Relaxed surfaces of CdOHF (P63mc)

Miller indices refer to the conventional cell with roughly a = 3.5 Å, c = 8.2 Å. A slab's termination, or an adsorbate's site, needn't be the most stable one. Unless it was free, the lattice is the bulk crystal's, which may come from another functional.

A (10-10) slab (8 Cd, 8 F, 8 H and 8 O atoms), relaxed in r2SCAN+rVV10 with the first 12 atoms held:
32
Lattice="3.532 0 0 0 8.5018 0 0 0 26.6152" pbc="T T F"
Cd 0 0.123 11.268
F 0 3.158 11.268
Cd 1.766 4.373 12.288
F 1.766 7.409 12.288
O 0 0.972 13.308
H 0 1.936 13.308
O 0 5.223 13.308
H 0 6.187 13.308
Cd 1.766 0.123 14.327
F 1.766 3.158 14.327
Cd 0 4.373 15.347
F 0 7.409 15.347
H 0 1.396 6.502
O 0 0.581 7.01
Cd 1.766 0.351 8.213
F 1.766 3.152 8.331
Cd 0 4.198 9.226
F 0 7.472 9.3
H 1.766 6.142 10.109
O 1.766 5.176 10.156
O 1.766 1.039 10.295
H 1.766 1.999 10.359
O 1.766 5.29 16.32
H 1.766 6.25 16.256
O 1.766 0.925 16.459
H 1.766 1.891 16.506
F 0 3.221 17.315
Cd 0 8.449 17.389
F 1.766 7.403 18.284
Cd 1.766 4.602 18.402
O 0 4.832 19.605
H 0 5.647 20.113

A (10-10) slab (12 Cd, 12 F, 12 H and 12 O atoms), relaxed in r2SCAN+rVV10 with the first 20 atoms held:
48
Lattice="3.532 0 0 0 8.5018 0 0 0 32.7328" pbc="T T F"
O 0 0.972 13.308
H 0 1.936 13.308
O 0 5.223 13.308
H 0 6.187 13.308
Cd 1.766 0.123 14.327
F 1.766 3.158 14.327
Cd 0 4.373 15.347
F 0 7.409 15.347
O 1.766 0.972 16.366
H 1.766 1.936 16.366
O 1.766 5.223 16.366
H 1.766 6.187 16.366
Cd 0 0.123 17.386
F 0 3.158 17.386
Cd 1.766 4.373 18.406
F 1.766 7.409 18.406
O 0 0.972 19.425
H 0 1.936 19.425
O 0 5.223 19.425
H 0 6.187 19.425
H 0 1.377 6.532
O 0 0.58 7.07
Cd 1.766 0.408 8.282
F 1.766 3.001 8.33
Cd 0 4.04 9.233
F 0 7.441 9.327
H 1.766 6.067 9.906
O 1.766 5.111 10.061
O 1.766 0.967 10.407
H 1.766 1.909 10.606
F 0 3.181 11.347
Cd 0 8.469 11.322
Cd 1.766 4.483 12.25
F 1.766 7.29 12.372
F 1.766 3.039 20.361
Cd 1.766 0.232 20.483
Cd 0 4.219 21.411
F 0 7.432 21.386
H 1.766 6.16 22.127
O 1.766 5.218 22.325
O 1.766 0.861 22.672
H 1.766 1.816 22.826
F 0 3.19 23.406
Cd 0 8.29 23.5
F 1.766 7.252 24.402
Cd 1.766 4.659 24.451
O 0 4.831 25.663
H 0 5.628 26.201
